Relaxed structures from a DFT study of Cl substituting for Al at the Σ3 (111)[1-10] symmetric tilt grain boundary in CsCl-type NiAl

They can include metastable forms and reference structures, such as a clean host or a free molecule. Learned potentials proposed many of the starting structures, and made any amorphous part.

A bicrystal and its third vector (Al63ClNi64), relaxed in r2SCAN:
128
Lattice="8.0999 0 -0.0001 4.05 7.0148 -0.0001 -0.0005 -0.0003 27.223" pbc="T T T"
Al 1.018 0.588 0.001
Al 5.065 0.588 0.001
Al 3.041 4.093 0.001
Al 7.091 4.094 0.001
Ni 5.067 2.926 1.182
Ni 9.115 2.926 1.182
Ni 7.091 6.431 1.182
Ni 11.141 6.433 1.183
Al 3.041 1.756 1.754
Al 7.091 1.756 1.755
Al 5.066 5.263 1.755
Al 9.116 5.263 1.755
Ni 1.014 0.586 2.584
Ni 5.068 0.586 2.584
Ni 3.041 4.096 2.584
Ni 7.091 4.094 2.581
Al 5.067 2.925 3.524
Al 9.117 2.925 3.524
Al 7.092 6.433 3.524
Al 11.142 6.433 3.528
Ni 3.042 1.756 4.286
Ni 7.092 1.758 4.284
Ni 5.068 5.263 4.284
Ni 9.115 5.263 4.283
Al 1.015 0.586 5.113
Al 5.069 0.586 5.113
Al 3.042 4.097 5.113
Al 7.092 4.095 5.118
Ni 5.072 2.928 5.976
Ni 9.112 2.928 5.976
Ni 7.092 6.427 5.976
Ni 11.142 6.433 5.993
Al 3.042 1.756 6.758
Al 7.092 1.759 6.781
Al 5.069 5.263 6.781
Al 9.115 5.263 6.781
Ni 1.013 0.585 7.586
Ni 5.071 0.585 7.585
Ni 3.042 4.099 7.585
Ni 7.092 4.095 7.605
Al 5.067 2.925 8.46
Al 9.117 2.926 8.459
Al 7.092 6.433 8.459
Al 11.142 6.433 8.459
Ni 3.042 1.756 9.161
Ni 7.092 1.751 9.271
Ni 5.063 5.267 9.271
Ni 9.122 5.267 9.27
Al 1.035 0.598 10.039
Al 5.05 0.598 10.039
Al 3.042 4.075 10.039
Al 7.092 4.095 10.062
Ni 5.128 2.961 10.973
Ni 9.057 2.961 10.973
Ni 7.093 6.364 10.973
Ni 11.143 6.434 10.981
Al 7.093 1.748 11.824
Al 5.06 5.269 11.824
Al 9.125 5.269 11.824
Ni 1.029 0.594 12.417
Ni 5.058 0.594 12.417
Cl 3.044 1.757 12.373
Ni 3.043 4.084 12.417
Ni 7.093 4.095 12.429
Al 11.143 6.434 13.596
Al 5.201 3.003 13.683
Al 8.985 3.003 13.683
Al 7.093 6.28 13.683
Ni 1.001 0.578 14.811
Ni 5.085 0.578 14.811
Ni 3.043 4.115 14.811
Ni 7.093 4.095 14.878
Al 7.093 1.743 15.445
Al 3.043 1.757 15.432
Al 5.056 5.271 15.445
Al 9.13 5.272 15.445
Ni 5.057 2.92 16.223
Ni 9.129 2.92 16.223
Ni 7.093 6.446 16.223
Ni 11.143 6.434 16.255
Al 1.019 0.589 17.175
Al 5.066 0.589 17.175
Al 3.042 4.093 17.175
Al 7.092 4.095 17.196
Ni 3.042 1.757 17.94
Ni 7.092 1.749 17.959
Ni 5.061 5.268 17.959
Ni 9.123 5.268 17.959
Al 5.064 2.924 18.767
Al 9.12 2.924 18.767
Al 7.092 6.436 18.767
Al 11.142 6.433 18.778
Ni 1.019 0.588 19.638
Ni 5.065 0.589 19.638
Ni 3.042 4.092 19.638
Ni 7.092 4.095 19.636
Al 3.042 1.756 20.437
Al 7.092 1.756 20.445
Al 5.067 5.264 20.445
Al 9.117 5.264 20.445
Ni 5.064 2.924 21.244
Ni 9.119 2.924 21.244
Ni 7.092 6.436 21.244
Ni 11.142 6.433 21.247
Al 1.016 0.587 22.111
Al 5.068 0.587 22.111
Al 3.042 4.096 22.111
Al 7.092 4.095 22.11
Ni 3.041 1.756 22.927
Ni 7.091 1.756 22.937
Ni 5.066 5.264 22.937
Ni 9.117 5.264 22.937
Al 5.066 2.925 23.698
Al 9.116 2.925 23.698
Al 7.091 6.433 23.698
Al 11.141 6.433 23.7
Ni 1.015 0.586 24.643
Ni 5.066 0.586 24.643
Ni 3.04 4.094 24.643
Ni 7.09 4.094 24.641
Al 3.04 1.756 25.462
Al 7.09 1.756 25.467
Al 5.066 5.263 25.467
Al 9.115 5.263 25.467
Ni 5.064 2.924 26.041
Ni 9.116 2.924 26.041
Ni 7.09 6.433 26.041
Ni 11.14 6.432 26.044
